Relaxed structures from a DFT study of MoI adsorbed on Si-terminated tetragonal MoSi2(112)

They can include metastable forms and reference structures, such as a clean host or a free molecule. Learned potentials proposed many of the starting structures, and made any amorphous part.

A slab (IMo25Si60), relaxed in rev-vdW-DF2 with the first 48 atoms held:
86
Lattice="12.8556 0 0 -3.222 9.6417 0 0 0 25" pbc="T T F"
Si 3.178 3.18 6
Si 9.606 3.18 6
Si -0.039 6.394 6
Si 6.389 6.394 6
Si 3.172 9.608 6
Si 9.6 9.608 6
Si 5.609 2.397 6.673
Si 12.036 2.397 6.673
Si 2.392 5.611 6.673
Si 8.82 5.611 6.673
Si -0.825 8.825 6.673
Si 5.603 8.825 6.673
Mo 1.581 1.583 7.321
Mo 8.009 1.583 7.321
Mo 4.793 4.797 7.321
Mo 11.22 4.797 7.321
Mo 1.576 8.011 7.321
Mo 8.004 8.011 7.321
Si 3.982 0.769 7.968
Si 10.41 0.769 7.968
Si 0.765 3.983 7.968
Si 7.193 3.983 7.968
Si 3.977 7.197 7.968
Si 10.404 7.197 7.968
Si 3.196 3.199 8.641
Si 9.624 3.199 8.641
Si -0.02 6.413 8.641
Si 6.407 6.413 8.641
Si 3.191 9.627 8.641
Si 9.619 9.627 8.641
Mo 5.597 2.385 9.289
Mo 12.024 2.385 9.289
Mo 2.38 5.599 9.289
Mo 8.808 5.599 9.289
Mo -0.836 8.813 9.289
Mo 5.591 8.813 9.289
Si 1.57 1.571 9.937
Si 7.997 1.571 9.937
Si 4.781 4.785 9.937
Si 11.209 4.785 9.937
Si 1.564 7.999 9.937
Si 7.992 7.999 9.937
Si 4 0.787 10.609
Si 10.428 0.787 10.609
Si 0.784 4.001 10.609
Si 7.212 4.001 10.609
Si 3.995 7.215 10.609
Si 10.423 7.215 10.609
Mo -0.03 6.403 11.236
Mo 3.185 3.205 11.27
Mo 9.614 3.188 11.26
Mo 6.41 6.397 11.259
Mo 3.183 9.617 11.301
Mo 9.617 9.622 11.278
Si 12.037 2.399 11.848
Si 8.818 5.617 11.848
Si 5.587 2.403 11.853
Si 2.398 5.6 11.867
Si -0.829 8.825 11.867
Si 5.597 8.81 11.853
Si 1.568 8 12.548
Si 1.597 1.577 12.743
Si 8.022 1.582 12.687
Si 11.217 4.78 12.715
Si 4.793 4.8 12.751
Si 8.004 8.002 12.762
Mo 4.011 0.79 13.174
Mo 10.438 0.811 13.171
Mo 0.795 4.023 13.172
Mo 7.239 4.019 13.17
Mo -2.406 7.225 13.176
Mo 4.007 7.221 13.173
Si -0.035 6.388 13.843
Si 3.218 3.19 13.867
Si 9.627 3.157 13.858
Si 6.411 6.393 13.859
Si 9.629 9.614 13.869
Si 3.143 9.534 14.054
Si 5.795 2.326 14.301
Si -0.72 2.419 14.33
Si 9.013 5.543 14.327
Si 5.693 8.833 14.316
Si 2.368 5.707 14.383
Si -0.703 8.788 14.385
Mo 1.541 7.959 15.12
I 1.316 7.726 17.724

A slab (IMo25Si60), relaxed in rev-vdW-DF2 with the first 48 atoms held:
86
Lattice="12.8556 0 0 -3.222 9.6417 0 0 0 25" pbc="T T F"
Si 3.178 3.18 6
Si 9.606 3.18 6
Si -0.039 6.394 6
Si 6.389 6.394 6
Si 3.172 9.608 6
Si 9.6 9.608 6
Si 5.609 2.397 6.673
Si 12.036 2.397 6.673
Si 2.392 5.611 6.673
Si 8.82 5.611 6.673
Si -0.825 8.825 6.673
Si 5.603 8.825 6.673
Mo 1.581 1.583 7.321
Mo 8.009 1.583 7.321
Mo 4.793 4.797 7.321
Mo 11.22 4.797 7.321
Mo 1.576 8.011 7.321
Mo 8.004 8.011 7.321
Si 3.982 0.769 7.968
Si 10.41 0.769 7.968
Si 0.765 3.983 7.968
Si 7.193 3.983 7.968
Si 3.977 7.197 7.968
Si 10.404 7.197 7.968
Si 3.196 3.199 8.641
Si 9.624 3.199 8.641
Si -0.02 6.413 8.641
Si 6.407 6.413 8.641
Si 3.191 9.627 8.641
Si 9.619 9.627 8.641
Mo 5.597 2.385 9.289
Mo 12.024 2.385 9.289
Mo 2.38 5.599 9.289
Mo 8.808 5.599 9.289
Mo -0.836 8.813 9.289
Mo 5.591 8.813 9.289
Si 1.57 1.571 9.937
Si 7.997 1.571 9.937
Si 4.781 4.785 9.937
Si 11.209 4.785 9.937
Si 1.564 7.999 9.937
Si 7.992 7.999 9.937
Si 4 0.787 10.609
Si 10.428 0.787 10.609
Si 0.784 4.001 10.609
Si 7.212 4.001 10.609
Si 3.995 7.215 10.609
Si 10.423 7.215 10.609
Mo 9.609 9.617 11.236
Mo 3.188 3.19 11.301
Mo 9.623 3.194 11.278
Mo -0.031 6.419 11.27
Mo 6.397 6.402 11.26
Mo 3.193 9.611 11.26
Si 8.821 5.613 11.848
Si 5.601 8.83 11.848
Si 5.601 2.383 11.853
Si 12.032 2.397 11.867
Si 2.37 5.617 11.853
Si -0.818 8.814 11.867
Si 1.573 1.572 12.547
Si 4.805 4.795 12.689
Si 11.237 4.791 12.742
Si 8.001 7.993 12.716
Si 8.009 1.575 12.759
Si 1.576 8.014 12.75
Mo 4.012 0.793 13.173
Mo 10.455 0.797 13.176
Mo 0.794 4.004 13.174
Mo 7.222 4.025 13.171
Mo 4.023 7.233 13.17
Mo 10.433 7.237 13.172
Si 9.604 9.602 13.844
Si 9.635 3.184 13.869
Si 0.002 6.404 13.867
Si 6.411 6.369 13.859
Si 3.195 9.605 13.859
Si 3.15 3.104 14.054
Si 5.704 2.4 14.317
Si 2.58 5.537 14.301
Si 8.924 5.629 14.329
Si 5.798 8.756 14.327
Si -0.697 2.36 14.384
Si -0.849 8.921 14.384
Mo 1.546 1.532 15.119
I 1.315 1.308 17.723

A slab (IMo25Si60), relaxed in rev-vdW-DF2 with the first 48 atoms held:
86
Lattice="12.8556 0 0 -3.222 9.6417 0 0 0 25" pbc="T T F"
Si 3.178 3.18 6
Si 9.606 3.18 6
Si -0.039 6.394 6
Si 6.389 6.394 6
Si 3.172 9.608 6
Si 9.6 9.608 6
Si 5.609 2.397 6.673
Si 12.036 2.397 6.673
Si 2.392 5.611 6.673
Si 8.82 5.611 6.673
Si -0.825 8.825 6.673
Si 5.603 8.825 6.673
Mo 1.581 1.583 7.321
Mo 8.009 1.583 7.321
Mo 4.793 4.797 7.321
Mo 11.22 4.797 7.321
Mo 1.576 8.011 7.321
Mo 8.004 8.011 7.321
Si 3.982 0.769 7.968
Si 10.41 0.769 7.968
Si 0.765 3.983 7.968
Si 7.193 3.983 7.968
Si 3.977 7.197 7.968
Si 10.404 7.197 7.968
Si 3.196 3.199 8.641
Si 9.624 3.199 8.641
Si -0.02 6.413 8.641
Si 6.407 6.413 8.641
Si 3.191 9.627 8.641
Si 9.619 9.627 8.641
Mo 5.597 2.385 9.289
Mo 12.024 2.385 9.289
Mo 2.38 5.599 9.289
Mo 8.808 5.599 9.289
Mo -0.836 8.813 9.289
Mo 5.591 8.813 9.289
Si 1.57 1.571 9.937
Si 7.997 1.571 9.937
Si 4.781 4.785 9.937
Si 11.209 4.785 9.937
Si 1.564 7.999 9.937
Si 7.992 7.999 9.937
Si 4 0.787 10.609
Si 10.428 0.787 10.609
Si 0.784 4.001 10.609
Si 7.212 4.001 10.609
Si 3.995 7.215 10.609
Si 10.423 7.215 10.609
Mo 9.614 3.189 11.236
Mo 3.198 3.183 11.259
Mo -0.029 6.404 11.301
Mo 6.406 6.408 11.278
Mo 3.181 9.616 11.26
Mo 9.608 9.633 11.27
Si 5.606 2.404 11.848
Si 5.603 8.827 11.848
Si 12.043 2.386 11.867
Si 2.386 5.596 11.853
Si 8.816 5.611 11.867
Si -0.846 8.83 11.853
Si 11.213 4.786 12.548
Si 8.006 1.566 12.715
Si 1.587 8.009 12.688
Si 8.02 8.005 12.741
Si 1.581 1.586 12.751
Si 4.792 4.788 12.762
Mo 4.028 0.805 13.17
Mo 10.438 0.809 13.173
Mo 0.796 4.006 13.173
Mo 7.238 4.012 13.176
Mo 4.005 7.239 13.171
Mo 10.432 7.218 13.174
Si 9.609 3.175 13.845
Si 3.2 3.179 13.86
Si 6.419 6.398 13.869
Si 3.194 9.581 13.859
Si 9.639 9.619 13.866
Si -0.069 6.322 14.053
Si 5.809 2.323 14.327
Si 2.478 5.621 14.317
Si -0.645 8.76 14.302
Si 5.709 8.84 14.33
Si 12.012 2.494 14.383
Si 8.942 5.574 14.385
Mo 11.186 4.745 15.119
I 10.96 4.513 17.723

A slab (IMo25Si60), relaxed in rev-vdW-DF2 with the first 48 atoms held:
86
Lattice="12.8556 0 0 -3.222 9.6417 0 0 0 25" pbc="T T F"
Si 3.178 3.18 6
Si 9.606 3.18 6
Si -0.039 6.394 6
Si 6.389 6.394 6
Si 3.172 9.608 6
Si 9.6 9.608 6
Si 5.609 2.397 6.673
Si 12.036 2.397 6.673
Si 2.392 5.611 6.673
Si 8.82 5.611 6.673
Si -0.825 8.825 6.673
Si 5.603 8.825 6.673
Mo 1.581 1.583 7.321
Mo 8.009 1.583 7.321
Mo 4.793 4.797 7.321
Mo 11.22 4.797 7.321
Mo 1.576 8.011 7.321
Mo 8.004 8.011 7.321
Si 3.982 0.769 7.968
Si 10.41 0.769 7.968
Si 0.765 3.983 7.968
Si 7.193 3.983 7.968
Si 3.977 7.197 7.968
Si 10.404 7.197 7.968
Si 3.196 3.199 8.641
Si 9.624 3.199 8.641
Si -0.02 6.413 8.641
Si 6.407 6.413 8.641
Si 3.191 9.627 8.641
Si 9.619 9.627 8.641
Mo 5.597 2.385 9.289
Mo 12.024 2.385 9.289
Mo 2.38 5.599 9.289
Mo 8.808 5.599 9.289
Mo -0.836 8.813 9.289
Mo 5.591 8.813 9.289
Si 1.57 1.571 9.937
Si 7.997 1.571 9.937
Si 4.781 4.785 9.937
Si 11.209 4.785 9.937
Si 1.564 7.999 9.937
Si 7.992 7.999 9.937
Si 4 0.787 10.609
Si 10.428 0.787 10.609
Si 0.784 4.001 10.609
Si 7.212 4.001 10.609
Si 3.995 7.215 10.609
Si 10.423 7.215 10.609
Mo 3.187 3.192 11.278
Mo 9.615 3.186 11.287
Mo -0.026 6.416 11.267
Mo 6.398 6.395 11.255
Mo 3.178 9.619 11.256
Mo 9.603 9.622 11.315
Si 2.414 5.626 11.847
Si 5.623 2.391 11.851
Si 12.042 2.421 11.886
Si 8.837 5.599 11.857
Si -0.827 8.834 11.859
Si 5.595 8.808 11.899
Si 8 1.592 12.688
Si 4.8 4.824 12.733
Si 1.571 8.026 12.702
Si 7.995 7.987 12.675
Si 1.555 1.59 12.758
Si 11.179 4.77 12.792
Mo 10.451 0.785 13.093
Mo 4.019 0.819 13.184
Mo 7.256 4.021 13.19
Mo 0.814 4.056 13.165
Mo -2.406 7.23 13.168
Mo 4.026 7.259 13.194
Si 6.355 0.02 13.842
Si 3.127 3.232 13.867
Si -0.058 6.428 13.857
Si 6.372 6.492 13.861
Si 9.609 3.136 13.999
Si 9.585 9.607 14.018
Si 5.468 2.688 14.322
Si 2.332 5.837 14.313
Si 8.735 5.824 14.339
Si -0.785 8.892 14.336
Si 5.418 9.278 14.529
Si -0.678 2.731 14.59
Mo 10.847 0.914 15.441
I 8.069 8.515 17.114

A slab (IMo25Si60), relaxed in rev-vdW-DF2 with the first 48 atoms held:
86
Lattice="12.8556 0 0 -3.222 9.6417 0 0 0 25" pbc="T T F"
Si 3.178 3.18 6
Si 9.606 3.18 6
Si -0.039 6.394 6
Si 6.389 6.394 6
Si 3.172 9.608 6
Si 9.6 9.608 6
Si 5.609 2.397 6.673
Si 12.036 2.397 6.673
Si 2.392 5.611 6.673
Si 8.82 5.611 6.673
Si -0.825 8.825 6.673
Si 5.603 8.825 6.673
Mo 1.581 1.583 7.321
Mo 8.009 1.583 7.321
Mo 4.793 4.797 7.321
Mo 11.22 4.797 7.321
Mo 1.576 8.011 7.321
Mo 8.004 8.011 7.321
Si 3.982 0.769 7.968
Si 10.41 0.769 7.968
Si 0.765 3.983 7.968
Si 7.193 3.983 7.968
Si 3.977 7.197 7.968
Si 10.404 7.197 7.968
Si 3.196 3.199 8.641
Si 9.624 3.199 8.641
Si -0.02 6.413 8.641
Si 6.407 6.413 8.641
Si 3.191 9.627 8.641
Si 9.619 9.627 8.641
Mo 5.597 2.385 9.289
Mo 12.024 2.385 9.289
Mo 2.38 5.599 9.289
Mo 8.808 5.599 9.289
Mo -0.836 8.813 9.289
Mo 5.591 8.813 9.289
Si 1.57 1.571 9.937
Si 7.997 1.571 9.937
Si 4.781 4.785 9.937
Si 11.209 4.785 9.937
Si 1.564 7.999 9.937
Si 7.992 7.999 9.937
Si 4 0.787 10.609
Si 10.428 0.787 10.609
Si 0.784 4.001 10.609
Si 7.212 4.001 10.609
Si 3.995 7.215 10.609
Si 10.423 7.215 10.609
Mo 3.187 3.189 11.236
Mo 9.626 3.183 11.259
Mo -0.022 6.408 11.278
Mo 6.399 6.403 11.301
Mo 3.18 9.633 11.27
Mo 9.608 9.616 11.26
Si 12.034 2.403 11.848
Si -0.823 8.826 11.848
Si 5.615 2.386 11.867
Si 2.388 5.611 11.867
Si 8.813 5.596 11.853
Si 5.582 8.83 11.853
Si 4.785 4.786 12.547
Si 1.578 1.566 12.715
Si 8.009 1.587 12.749
Si 1.592 8.005 12.743
Si 8.016 8.009 12.688
Si 11.22 4.789 12.761
Mo 4.011 0.809 13.172
Mo 10.456 0.806 13.17
Mo 0.81 4.011 13.176
Mo 7.224 4.007 13.173
Mo 4.005 7.218 13.174
Mo 10.433 7.239 13.171
Si 3.181 3.174 13.843
Si 9.628 3.179 13.859
Si -0.01 6.4 13.869
Si 3.213 9.618 13.867
Si 9.62 9.585 13.858
Si 6.359 6.32 14.055
Si -0.628 2.331 14.328
Si 8.908 5.62 14.316
Si -0.727 8.849 14.33
Si 5.787 8.756 14.302
Si 5.584 2.493 14.383
Si 2.513 5.574 14.384
Mo 4.756 4.744 15.119
I 4.52 4.5 17.721
